Relaxed structures from a DFT study of the intrinsic stacking fault on (111) in a random zinc-blende Ga0.25Al0.75As alloy

They can include metastable forms and reference structures, such as a clean host or a free molecule. Learned potentials proposed many of the starting structures, and made any amorphous part.

The alloy (54 Al, 72 As and 18 Ga atoms), relaxed in r2SCAN:
144
Lattice="12.0427 -6.9528 0 0 13.9057 0 2.0071 1.1588 19.6922" pbc="T T T"
Al 8.032 -2.319 0.4
Al 12.042 -2.317 0.405
Al 2.008 1.159 0.402
Al 6.026 1.164 0.401
Ga 10.039 1.163 0.403
Al 4.018 4.639 0.404
Ga 8.032 4.637 0.404
Ga 12.041 4.634 0.405
Al 2.004 8.115 0.405
Al 6.021 8.107 0.402
Al 10.036 8.105 0.404
Al 4.014 11.59 0.4
As 8.027 -2.321 2.86
As 12.043 -2.322 2.862
As 2.009 1.16 2.86
As 6.022 1.158 2.86
As 10.031 1.156 2.862
As 4.012 4.636 2.861
As 8.027 4.633 2.861
As 12.043 4.637 2.862
As 2.006 8.111 2.862
As 6.018 8.115 2.86
As 10.035 8.112 2.86
As 4.014 11.588 2.86
Al 12.043 -4.642 3.687
Al 6.021 -1.159 3.685
Al 10.037 -1.163 3.685
Al 4.015 2.318 3.687
Al 8.027 2.319 3.685
Ga 12.038 2.319 3.68
Al 2.005 5.795 3.688
Ga 6.024 5.795 3.684
Ga 10.031 5.794 3.682
Al 4.01 9.271 3.688
Al 8.029 9.265 3.687
Al 2.009 12.75 3.686
As 12.043 -4.636 6.154
As 6.023 -1.159 6.152
As 10.036 -1.158 6.152
As 4.013 2.315 6.154
As 8.028 2.319 6.152
As 12.041 2.32 6.152
As 2.007 5.793 6.154
As 6.021 5.793 6.154
As 10.035 5.793 6.152
As 4.015 9.272 6.153
As 8.03 9.271 6.153
As 2.006 12.748 6.152
Al 8.032 -2.317 6.978
Al 12.041 -2.317 6.98
Ga 2.004 1.156 6.988
Al 6.021 1.16 6.979
Al 10.034 1.161 6.976
Al 4.013 4.631 6.977
Ga 8.028 4.637 6.98
Al 12.044 4.638 6.976
Al 2.007 8.112 6.975
Al 6.025 8.111 6.976
Ga 10.036 8.108 6.982
Al 4.014 11.592 6.978
As 8.029 -2.318 9.446
As 12.042 -2.316 9.446
As 6.023 1.158 9.446
As 10.039 1.161 9.445
As 4.012 4.635 9.445
As 8.029 4.635 9.448
As 12.044 4.635 9.444
As 2.007 8.113 9.445
As 6.02 8.112 9.444
As 10.033 8.109 9.449
As 4.017 11.592 9.445
As 2.008 1.16 9.453
Al 12.038 -4.634 10.263
Al 6.025 -1.157 10.267
Ga 10.033 -1.156 10.271
Al 4.02 2.319 10.264
Ga 8.03 2.315 10.267
Al 12.047 2.32 10.266
Al 2.005 5.796 10.265
Al 6.02 5.794 10.263
Al 10.038 5.792 10.263
Al 4.013 9.275 10.262
Al 8.026 9.27 10.262
Ga 2.008 12.745 10.271
As 12.042 -4.636 12.722
As 6.024 -1.159 12.723
As 10.037 -1.158 12.729
As 4.014 2.318 12.722
As 8.03 2.317 12.727
As 12.044 2.319 12.722
As 2.009 5.795 12.724
As 6.019 5.793 12.722
As 10.035 5.793 12.721
As 4.016 9.269 12.721
As 8.03 9.271 12.72
As 2.007 12.75 12.729
Al 10.034 -3.477 13.543
Al 4.019 -0.001 13.541
Al 8.029 -0.002 13.539
Al 12.045 0.003 13.542
Al 2.007 3.476 13.542
Al 6.022 3.475 13.542
Al 10.037 3.476 13.542
Al 4.015 6.954 13.546
Ga 8.026 6.954 13.541
Al 12.038 6.953 13.541
Ga 2.011 10.43 13.541
Ga 6.022 10.428 13.545
As 10.035 -3.478 16.001
As 4.012 0 15.998
As 8.029 -0.001 15.999
As 12.042 -0.002 16
As 2.003 3.476 16.001
As 6.02 3.476 16
As 10.034 3.475 15.999
As 8.026 6.949 16
As 4.011 6.951 16.002
As 12.041 6.952 15.999
As 2.008 10.43 16.002
As 6.018 10.428 16.003
Ga 8.027 -2.317 16.819
Al 12.039 -2.317 16.822
Al 2.006 1.158 16.819
Ga 6.023 1.156 16.82
Ga 10.035 1.157 16.823
Al 4.012 4.632 16.82
Al 8.029 4.631 16.818
Al 12.041 4.633 16.814
Al 2.003 8.113 16.818
Al 6.021 8.109 16.816
Al 10.032 8.109 16.816
Al 4.014 11.592 16.817
As 8.029 -2.319 19.279
As 12.045 -2.321 19.279
As 2.009 1.16 19.277
As 6.025 1.161 19.279
As 10.038 1.159 19.28
As 4.016 4.637 19.278
As 8.03 4.638 19.276
As 12.045 4.636 19.274
As 2.01 8.113 19.276
As 6.02 8.114 19.276
As 10.036 8.113 19.274
As 4.016 11.589 19.276

The alloy (54 Al, 72 As and 18 Ga atoms), relaxed in r2SCAN:
144
Lattice="12.0427 -6.9528 0 0 13.9057 0 -2.0071 1.1588 19.6921" pbc="T T T"
Al 4.012 -2.316 0.4
Al 8.029 -2.319 0.401
Al 2.006 1.159 0.402
Al 6.023 1.163 0.401
Ga 10.036 1.163 0.403
Al -0.003 4.636 0.405
Al 4.015 4.639 0.403
Ga 8.03 4.637 0.405
Al 2.001 8.115 0.405
Al 6.018 8.107 0.401
Al 10.033 8.105 0.404
Ga -0.005 11.587 0.405
As 10.037 -5.792 2.86
As 4.016 -2.319 2.86
As 8.029 -2.321 2.86
As 2.011 1.16 2.861
As 6.023 1.158 2.86
As 10.033 1.156 2.862
As 0.003 4.632 2.862
As 4.014 4.636 2.861
As 8.027 4.634 2.861
As 2.008 8.111 2.861
As 6.02 8.115 2.859
As 0.002 11.59 2.862
Al 2.011 -1.157 3.686
Al 6.023 -1.16 3.685
Al 10.038 -1.163 3.685
Al 0.001 2.313 3.688
Al 4.018 2.321 3.686
Al 8.029 2.318 3.686
Al 2.008 5.795 3.689
Ga 6.021 5.798 3.684
Ga 10.033 5.795 3.681
Ga -0.003 9.271 3.68
Al 4.013 9.27 3.688
Al 8.028 9.263 3.687
As 8.028 -4.636 6.154
As 2.011 -1.158 6.152
As 6.022 -1.158 6.153
As 10.037 -1.16 6.153
As -0.002 2.316 6.154
As 4.014 2.319 6.153
As 8.028 2.319 6.152
As 2.006 5.792 6.154
As 6.021 5.794 6.153
As 10.035 5.794 6.152
As 0.001 9.271 6.152
As 4.016 9.271 6.153
Al 4.019 -2.317 6.979
Al 8.027 -2.317 6.979
Al 2.007 1.16 6.979
Al 6.021 1.161 6.977
Al 10.036 1.159 6.975
Al -0.001 4.632 6.981
Ga 4.015 4.637 6.983
Al 8.03 4.638 6.977
Al 2.011 8.11 6.976
Ga 6.022 8.109 6.983
Ga 10.033 8.107 6.983
Al 0.001 11.592 6.972
As 4.014 -2.317 9.446
As 8.027 -2.315 9.446
As 2.008 1.158 9.447
As 6.024 1.161 9.446
As 10.036 1.159 9.445
As -0.004 4.635 9.447
As 4.015 4.635 9.45
As 8.029 4.636 9.444
As 2.005 8.113 9.443
As 0.002 11.591 9.441
As 10.036 -5.794 9.451
As 6.018 8.11 9.45
Al 2.009 -1.157 10.266
Ga 6.019 -1.156 10.271
Al 10.033 -1.157 10.266
Al 0.004 2.318 10.265
Ga 4.015 2.315 10.268
Al 8.033 2.32 10.266
Al 2.005 5.794 10.262
Al 6.024 5.793 10.263
Ga 10.037 5.793 10.27
Al -0.002 9.275 10.262
Al 4.011 9.27 10.262
Al 8.024 9.271 10.262
As 2.008 -1.159 12.723
As 6.022 -1.158 12.729
As 10.036 -1.157 12.725
As -0.002 2.317 12.722
As 4.014 2.317 12.727
As 8.028 2.319 12.722
As 2.004 5.793 12.722
As 6.02 5.793 12.722
As 10.035 5.797 12.728
As 0 9.27 12.721
As 4.014 9.271 12.72
As 8.027 9.27 12.721
Al 10.034 -3.477 13.542
Al 0.004 -0.001 13.542
Al 4.014 -0.002 13.538
Al 8.03 0.003 13.542
Al 2.007 3.475 13.541
Al 6.022 3.476 13.541
Ga 10.038 3.478 13.541
Al 0 6.955 13.546
Ga 4.011 6.954 13.541
Al 8.023 6.953 13.541
Ga 2.007 10.428 13.545
Al 6.019 10.428 13.543
As 6.024 -3.478 16
As 10.035 -3.477 16.001
As 0.001 0 15.999
As 4.018 -0.001 15.998
As 8.03 -0.002 16
As 2.009 3.476 16
As 6.023 3.475 15.999
As 10.039 3.477 16.002
As 4.015 6.949 16
As 0 6.951 16.002
As 8.031 6.952 15.998
As 2.007 10.428 16.003
Al 10.037 -5.795 16.819
Ga 4.015 -2.317 16.818
Al 8.027 -2.317 16.822
Ga 2.011 1.156 16.82
Ga 6.023 1.157 16.823
Al 10.034 1.16 16.818
Al 0 4.632 16.82
Al 4.017 4.631 16.818
Al 8.029 4.633 16.814
Al 2.009 8.109 16.816
Al 6.021 8.109 16.816
Al 0.002 11.592 16.818
As 10.034 -5.793 19.277
As 8.028 -2.321 19.279
As 2.007 1.162 19.279
As 6.02 1.159 19.28
As 10.034 1.16 19.276
As -0.002 4.637 19.278
As 4.013 4.638 19.276
As 8.027 4.636 19.274
As 2.002 8.114 19.276
As 6.019 8.112 19.274
As -0.001 11.589 19.276
As 4.012 11.587 19.279

The alloy (54 Al, 72 As and 18 Ga atoms), relaxed in r2SCAN:
144
Lattice="12.0427 -6.9528 0 0 13.9057 0 0 -2.3176 19.6921" pbc="T T T"
Al 10.035 -5.803 0.405
Al 4.013 -2.318 0.4
Al 8.031 -2.321 0.4
Al 12.04 -2.319 0.405
Al 2.007 1.157 0.403
Al 6.024 1.161 0.4
Ga 10.037 1.16 0.403
Al 4.016 4.637 0.404
Ga 8.031 4.635 0.404
Ga 12.039 4.632 0.405
Al 2.002 8.113 0.405
Al 6.02 8.105 0.402
As 10.036 -5.793 2.861
As 4.015 -2.316 2.86
As 8.028 -2.319 2.86
As 2.01 1.161 2.861
As 6.023 1.159 2.859
As 10.032 1.158 2.862
As 0.001 4.634 2.862
As 4.012 4.637 2.861
As 8.028 4.635 2.861
As 2.007 8.113 2.861
As 6.018 8.116 2.86
As 0.002 11.592 2.862
Al 8.028 -4.639 3.687
Al 2.009 -1.157 3.687
Al 6.022 -1.156 3.685
Al 10.037 -1.16 3.685
Al 0.002 2.315 3.687
Al 4.019 2.319 3.687
Al 8.026 2.32 3.684
Ga 12.038 2.322 3.681
Al 2.006 5.797 3.688
Ga 6.024 5.796 3.683
Ga 10.034 5.79 3.683
Al 4.011 9.273 3.688
As 8.029 -4.634 6.153
As 2.005 -1.16 6.154
As 6.02 -1.157 6.153
As 10.035 -1.156 6.153
As 0.002 2.317 6.154
As 4.014 2.315 6.153
As 8.028 2.318 6.152
As 12.041 2.317 6.152
As 2.008 5.795 6.154
As 6.023 5.795 6.153
As 10.035 5.793 6.153
As 4.017 9.272 6.153
Al 10.035 -5.792 6.977
Al 4.013 -2.316 6.98
Al 8.027 -2.315 6.977
Al 2.007 1.156 6.98
Ga 6.022 1.16 6.986
Al 10.035 1.162 6.979
Al 0 4.637 6.978
Al 4.018 4.632 6.975
Ga 8.029 4.633 6.979
Ga 12.039 4.631 6.981
Al 2.008 8.116 6.975
Al 6.026 8.113 6.977
As 10.035 -5.793 9.444
As 4.015 -2.318 9.447
As 8.031 -2.316 9.446
As 2.004 1.158 9.447
As 10.038 1.158 9.446
As 0 4.635 9.446
As 4.014 4.636 9.443
As 8.026 4.633 9.448
As 2.009 8.115 9.443
As 6.021 8.111 9.445
As 0 11.588 9.449
As 6.023 1.157 9.452
Ga 8.026 -4.634 10.27
Al 12.04 -4.634 10.266
Al 2.011 -1.159 10.264
Ga 6.023 -1.163 10.269
Al 10.039 -1.157 10.267
Al 4.013 2.317 10.263
Al 8.032 2.316 10.263
Al 2.006 5.798 10.261
Al 6.019 5.793 10.262
Al 10.031 5.794 10.261
Ga 0.001 9.27 10.271
Al 4.017 9.271 10.266
As 8.03 -4.636 12.728
As 2.006 -1.16 12.722
As 6.022 -1.161 12.728
As 10.036 -1.159 12.723
As 0.001 2.317 12.725
As 4.011 2.316 12.722
As 8.028 2.316 12.722
As 2.008 5.792 12.721
As 6.022 5.794 12.72
As 10.034 5.792 12.721
As 0 9.272 12.729
As 4.016 9.269 12.723
Al 6.022 -3.48 13.538
Al 10.037 -3.475 13.542
Al -0.001 -0.001 13.542
Al 4.014 -0.002 13.541
Al 8.029 -0.001 13.541
Al 2.008 3.477 13.546
Ga 6.018 3.477 13.541
Al 10.031 3.476 13.541
Ga 0.003 6.953 13.54
Ga 4.014 6.951 13.545
Al 8.027 6.951 13.543
Al 2.012 10.428 13.542
As 12.041 -6.951 16.001
As 6.023 -3.474 15.998
As 10.036 -3.476 16
As 4.015 0.002 16
As 8.028 0.001 15.999
As 2.006 3.478 16.002
As 6.021 3.475 16.001
As 10.036 3.478 15.999
As 0.002 6.956 16.001
As 4.013 6.954 16.003
As 8.03 6.954 16
As 2.006 10.432 15.999
Al 10.033 -5.792 16.822
Ga 4.017 -2.318 16.82
Ga 8.029 -2.317 16.823
Al 12.04 -2.314 16.818
Al 2.006 1.158 16.82
Al 6.023 1.156 16.818
Al 10.035 1.159 16.813
Al 4.015 4.635 16.816
Al 8.027 4.634 16.816
Al 2.008 8.118 16.817
Ga 6.021 8.114 16.818
Al 0 11.589 16.819
As 10.036 -5.8 19.279
As 4.016 -2.318 19.279
As 8.029 -2.32 19.28
As 2.007 1.158 19.279
As 6.021 1.159 19.276
As 10.036 1.157 19.273
As 0.001 4.633 19.276
As 4.011 4.635 19.276
As 8.028 4.633 19.274
As 2.007 8.109 19.276
As 6.021 8.108 19.279
As 0 11.587 19.277

The alloy (54 Al, 72 As and 18 Ga atoms), relaxed in r2SCAN:
144
Lattice="12.0427 -6.9528 0 0 13.9057 0 -2.0071 1.1588 19.6922" pbc="T T T"
Al 4.014 -2.317 0.402
Al 8.032 -2.32 0.403
Al 2.008 1.157 0.404
Al 6.026 1.162 0.402
Ga 10.038 1.161 0.406
Al -0.001 4.635 0.407
Al 4.018 4.638 0.406
Ga 8.032 4.636 0.407
Al 2.003 8.114 0.407
Al 6.021 8.106 0.404
Al 10.036 8.104 0.406
Ga -0.003 11.586 0.408
As 10.035 -5.792 2.863
As 4.013 -2.316 2.862
As 8.027 -2.319 2.863
As 2.009 1.161 2.863
As 6.021 1.159 2.861
As 10.031 1.158 2.865
As 0 4.633 2.865
As 4.011 4.638 2.864
As 8.027 4.636 2.864
As 2.006 8.113 2.863
As 6.018 8.116 2.862
As -0.001 11.591 2.865
Al 2.008 -1.155 3.682
Al 6.021 -1.159 3.681
Al 10.036 -1.161 3.681
Al 0 2.313 3.683
Al 4.018 2.321 3.682
Al 8.025 2.319 3.681
Al 2.005 5.797 3.685
Ga 6.023 5.796 3.681
Ga 10.032 5.796 3.679
Ga -0.005 9.273 3.677
Al 4.01 9.272 3.683
Al 8.027 9.266 3.683
As 8.028 -4.634 6.14
As 2.01 -1.157 6.139
As 6.022 -1.161 6.139
As 10.035 -1.16 6.14
As 0.003 2.32 6.14
As 4.015 2.317 6.139
As 8.032 2.316 6.138
As 2.007 5.792 6.141
As 6.022 5.795 6.14
As 10.037 5.792 6.138
As -0.002 9.271 6.139
As 4.015 9.271 6.14
Al 6.021 -3.477 6.966
Al 10.036 -3.48 6.966
Al 4.019 0.002 6.965
Al 8.026 -0.002 6.965
Al 2.012 3.474 6.967
Ga 6.023 3.477 6.962
Al 10.034 3.478 6.964
Al -0.001 6.953 6.963
Al 4.013 6.954 6.965
Ga 8.033 6.951 6.961
Al 2.005 10.431 6.962
Ga -0.003 13.906 6.963
As 6.02 -3.476 9.433
As 10.038 -3.475 9.433
As 0.001 -0.001 9.432
As 4.013 0 9.431
As 8.029 0.001 9.432
As 2.008 3.475 9.433
As 6.022 3.476 9.432
As 10.035 3.476 9.431
As -0.001 6.955 9.431
As 4.016 6.955 9.431
As 8.028 6.953 9.431
As 2.007 10.429 9.429
Al 8.031 -4.633 10.256
Ga 6.021 -1.156 10.263
Al 10.035 -1.159 10.258
Al 0 2.316 10.257
Ga 4.018 2.316 10.261
Al 8.027 2.318 10.256
Al 2.01 5.795 10.257
Al 6.019 5.793 10.254
Ga 10.035 5.793 10.259
Al 0.001 9.276 10.257
Al 4.011 9.272 10.257
Al 2.007 12.742 10.256
As 8.028 -4.636 12.723
As 6.023 -1.159 12.73
As 10.037 -1.159 12.725
As -0.001 2.316 12.723
As 4.016 2.317 12.729
As 8.029 2.32 12.723
As 2.006 5.795 12.724
As 6.017 5.794 12.723
As 10.034 5.796 12.728
As 0.001 9.272 12.725
As 4.01 9.271 12.725
As 2.007 12.743 12.723
Al 10.035 -3.477 13.544
Al 0.004 -0.003 13.542
Al 4.013 -0.003 13.537
Al 8.031 0.004 13.542
Al 2.007 3.476 13.541
Al 6.022 3.477 13.543
Ga 10.038 3.478 13.546
Al 0.001 6.955 13.546
Ga 4.01 6.955 13.549
Al 8.022 6.953 13.541
Al 6.018 10.428 13.543
Ga 2.005 10.428 13.555
As 6.022 -3.477 16.001
As 10.033 -3.476 16.003
As -0.002 0.001 15.999
As 4.015 0.001 15.998
As 8.028 -0.001 16
As 2.007 3.477 16
As 6.02 3.477 16.001
As 10.036 3.479 16.005
As -0.002 6.953 16.003
As 4.013 6.95 16.007
As 8.028 6.953 15.999
As 2.005 10.43 16.01
Al 10.035 -5.795 16.821
Ga 4.015 -2.315 16.821
Al 8.025 -2.316 16.823
Ga 2.009 1.157 16.821
Ga 6.022 1.158 16.823
Al 10.032 1.161 16.82
Al -0.001 4.633 16.822
Al 4.015 4.631 16.821
Al 8.027 4.635 16.816
Al 2.006 8.11 16.82
Al 6.02 8.11 16.819
Al -0.001 11.594 16.821
As 10.037 -5.795 19.278
As 4.016 -2.32 19.281
As 8.031 -2.322 19.28
As 2.01 1.16 19.28
As 6.024 1.157 19.281
As 10.038 1.158 19.278
As 0.002 4.635 19.28
As 4.016 4.636 19.279
As 8.03 4.634 19.276
As 2.006 8.112 19.279
As 6.022 8.111 19.276
As 0.002 11.587 19.279

The alloy (54 Al, 72 As and 18 Ga atoms), relaxed in r2SCAN:
144
Lattice="12.0427 -6.9528 0 0 13.9057 0 0 -2.3176 19.6923" pbc="T T T"
Al 10.035 -5.799 0.406
Al 4.013 -2.315 0.402
Al 8.031 -2.318 0.403
Al 12.041 -2.316 0.407
Al 2.007 1.16 0.404
Al 6.025 1.164 0.402
Ga 10.037 1.163 0.405
Al 4.017 4.64 0.406
Ga 8.031 4.637 0.407
Ga 12.039 4.635 0.408
Al 2.002 8.116 0.407
Al 6.02 8.108 0.404
As 10.037 -5.795 2.863
As 4.015 -2.319 2.862
As 8.029 -2.322 2.863
As 2.01 1.158 2.863
As 6.023 1.156 2.86
As 10.033 1.155 2.865
As 0.001 4.63 2.865
As 4.013 4.635 2.864
As 8.029 4.633 2.864
As 2.007 8.11 2.863
As 6.019 8.113 2.862
As 0.001 11.589 2.865
Al 8.028 -4.643 3.683
Al 2.009 -1.158 3.682
Al 6.023 -1.161 3.681
Al 10.038 -1.163 3.681
Al 0.002 2.311 3.683
Al 4.019 2.319 3.682
Al 8.027 2.317 3.681
Ga 12.039 2.318 3.677
Al 2.006 5.794 3.684
Ga 6.024 5.794 3.681
Ga 10.034 5.794 3.68
Al 4.011 9.27 3.683
As 8.027 -4.632 6.14
As 2.01 -1.157 6.139
As 6.022 -1.159 6.139
As 10.035 -1.159 6.139
As 0.002 2.322 6.141
As 4.014 2.318 6.14
As 8.032 2.317 6.138
As 12.041 2.32 6.139
As 2.006 5.794 6.141
As 6.02 5.797 6.139
As 10.035 5.793 6.139
As 4.014 9.274 6.14
Ga 12.04 -6.951 6.961
Al 6.022 -3.476 6.965
Al 10.034 -3.48 6.967
Al 4.018 0.001 6.966
Al 8.025 -0.001 6.965
Al 12.041 0.003 6.962
Al 2.01 3.477 6.968
Ga 6.024 3.479 6.961
Al 10.036 3.476 6.965
Al 4.011 6.956 6.964
Ga 8.03 6.955 6.961
Al 2.003 10.43 6.963
As 6.019 -3.476 9.432
As 10.036 -3.475 9.432
As 0.002 0.001 9.432
As 4.015 -0.002 9.432
As 8.028 0 9.432
As 12.041 0 9.43
As 2.007 3.478 9.434
As 6.024 3.478 9.432
As 10.035 3.476 9.432
As 4.014 6.954 9.43
As 8.028 6.953 9.431
As 2.007 10.428 9.431
Ga 8.027 -4.634 10.259
Al 12.041 -4.635 10.257
Al 2.007 -1.161 10.255
Ga 6.024 -1.161 10.264
Al 10.033 -1.157 10.258
Al 4.018 2.318 10.255
Al 8.027 2.317 10.256
Al 2.008 5.799 10.257
Al 6.018 5.796 10.252
Al 10.038 5.795 10.254
Ga 0 9.269 10.265
Al 4.013 9.268 10.26
As 8.03 -4.636 12.728
As 2.006 -1.16 12.722
As 6.023 -1.161 12.73
As 10.037 -1.157 12.724
As 0.002 2.317 12.725
As 4.015 2.319 12.723
As 8.024 2.318 12.724
As 12.041 2.319 12.732
As 2.008 5.795 12.725
As 6.019 5.794 12.722
As 10.036 5.795 12.723
As 4.014 9.266 12.726
Al 6.021 -3.481 13.538
Al 10.038 -3.474 13.541
Al 0 -0.001 13.544
Al 4.014 -0.001 13.541
Al 8.03 0 13.544
Al 2.009 3.478 13.545
Ga 6.018 3.479 13.55
Al 10.029 3.477 13.541
Ga 0.003 6.953 13.548
Al 8.026 6.951 13.542
Al 2.011 10.427 13.542
Ga 4.014 6.95 13.554
As 12.041 -6.954 16.004
As 6.023 -3.477 15.999
As 10.036 -3.479 16
As 4.014 0 16
As 8.028 -0.001 16.001
As 2.006 3.475 16.002
As 6.021 3.473 16.007
As 10.036 3.476 15.999
As 0.002 6.953 16.006
As 4.013 6.952 16.01
As 8.03 6.951 16.001
As 2.006 10.429 16
Al 10.033 -5.793 16.823
Ga 4.017 -2.32 16.82
Ga 8.029 -2.319 16.824
Al 12.04 -2.317 16.82
Al 2.007 1.156 16.822
Al 6.023 1.153 16.821
Al 10.034 1.158 16.816
Al 4.014 4.633 16.82
Al 8.028 4.633 16.819
Al 2.007 8.117 16.82
Ga 6.022 8.113 16.821
Al 0 11.587 16.821
As 10.037 -5.796 19.28
As 4.016 -2.314 19.28
As 8.029 -2.316 19.281
As 2.008 1.162 19.28
As 6.021 1.163 19.278
As 10.036 1.161 19.276
As 0.001 4.636 19.278
As 4.011 4.639 19.279
As 8.028 4.637 19.276
As 2.007 8.114 19.278
As 6.021 8.112 19.282
As 0 11.59 19.279

The alloy (54 Al, 72 As and 18 Ga atoms), relaxed in r2SCAN:
144
Lattice="12.0427 -6.9528 0 0 13.9057 0 2.0071 1.1588 19.6923" pbc="T T T"
Al 8.03 -2.32 0.402
Al 12.04 -2.318 0.407
Al 2.006 1.157 0.403
Al 6.023 1.162 0.402
Ga 10.036 1.161 0.406
Al 4.015 4.638 0.407
Ga 8.03 4.636 0.407
Ga 12.038 4.633 0.408
Al 2.001 8.114 0.407
Al 6.019 8.106 0.404
Al 10.034 8.104 0.406
Al 4.012 11.589 0.402
As 8.031 -2.319 2.862
As 12.046 -2.32 2.865
As 2.012 1.161 2.863
As 6.024 1.159 2.861
As 10.034 1.158 2.865
As 4.015 4.638 2.864
As 8.03 4.636 2.864
As 12.045 4.639 2.865
As 2.009 8.113 2.864
As 6.02 8.115 2.862
As 10.038 8.114 2.863
As 4.017 11.589 2.862
Al 12.046 -4.64 3.683
Al 6.024 -1.159 3.681
Al 10.039 -1.161 3.681
Al 4.02 2.321 3.682
Al 8.028 2.32 3.68
Ga 12.041 2.32 3.677
Al 2.007 5.797 3.685
Ga 6.026 5.797 3.681
Ga 10.035 5.796 3.679
Al 4.013 9.272 3.683
Al 8.029 9.265 3.683
Al 2.01 12.75 3.682
As 12.043 -4.633 6.14
As 6.021 -1.16 6.139
As 10.034 -1.16 6.139
As 4.014 2.317 6.139
As 8.03 2.316 6.138
As 12.04 2.318 6.139
As 2.005 5.793 6.141
As 6.019 5.795 6.14
As 10.036 5.791 6.138
As 4.012 9.272 6.14
As 8.027 9.272 6.139
As 2.008 12.747 6.139
Al 10.035 -3.479 6.967
Al 4.014 0 6.966
Al 8.028 0 6.964
Al 12.039 -0.001 6.962
Al 2.009 3.475 6.967
Ga 6.025 3.476 6.962
Al 10.032 3.474 6.964
Al 4.01 6.955 6.966
Ga 8.03 6.951 6.958
Ga 12.042 6.953 6.963
Al 2.003 10.432 6.963
Al 6.02 10.428 6.965
As 10.035 -3.476 9.433
As 4.016 -0.002 9.432
As 8.026 0 9.431
As 12.043 0.002 9.431
As 2.009 3.477 9.433
As 6.021 3.475 9.432
As 10.035 3.476 9.43
As 4.012 6.954 9.432
As 8.031 6.955 9.43
As 12.041 6.953 9.433
As 2.004 10.427 9.431
As 6.021 10.43 9.431
Al 12.045 -4.633 10.257
Al 6.021 -1.162 10.26
Ga 10.035 -1.155 10.262
Al 4.014 2.314 10.256
Ga 8.029 2.317 10.26
Al 12.04 2.319 10.259
Al 2.005 5.794 10.259
Al 6.025 5.796 10.252
Al 10.032 5.791 10.254
Al 4.015 9.275 10.257
Al 8.026 9.271 10.254
Ga 2.006 12.745 10.261
As 12.043 -4.636 12.724
As 6.023 -1.163 12.725
As 10.038 -1.159 12.729
As 4.015 2.317 12.723
As 8.03 2.317 12.729
As 12.043 2.32 12.724
As 2.009 5.794 12.726
As 6.021 5.795 12.722
As 10.032 5.795 12.723
As 4.015 9.272 12.725
As 8.026 9.27 12.723
As 2.006 12.748 12.729
Al 10.033 -3.478 13.542
Al 4.019 -0.002 13.541
Al 8.029 -0.003 13.538
Al 12.045 0.004 13.542
Al 2.008 3.476 13.544
Al 6.022 3.476 13.541
Al 10.036 3.477 13.543
Al 4.016 6.955 13.545
Ga 8.025 6.955 13.549
Al 12.037 6.953 13.541
Ga 2.01 10.431 13.547
Ga 6.021 10.427 13.554
As 10.038 -3.477 16.001
As 4.014 0.001 15.999
As 8.031 0.001 15.999
As 12.044 -0.001 16
As 2.006 3.477 16.003
As 6.023 3.478 16.001
As 10.035 3.477 16.001
As 4.014 6.953 16.002
As 8.029 6.95 16.007
As 12.044 6.953 16
As 2.009 10.431 16.006
As 6.021 10.429 16.01
Ga 8.03 -2.315 16.821
Al 12.041 -2.316 16.823
Al 2.008 1.158 16.821
Ga 6.024 1.157 16.82
Ga 10.037 1.158 16.824
Al 4.014 4.633 16.822
Al 8.03 4.631 16.822
Al 12.042 4.635 16.816
Al 2.005 8.113 16.82
Al 6.022 8.11 16.82
Al 10.035 8.11 16.818
Al 4.015 11.594 16.82
As 8.027 -2.32 19.281
As 12.042 -2.322 19.28
As 2.006 1.158 19.278
As 6.022 1.16 19.279
As 10.035 1.157 19.281
As 4.013 4.635 19.28
As 8.027 4.636 19.279
As 12.041 4.634 19.276
As 2.006 8.111 19.278
As 6.016 8.112 19.279
As 10.033 8.111 19.276
As 4.013 11.587 19.278
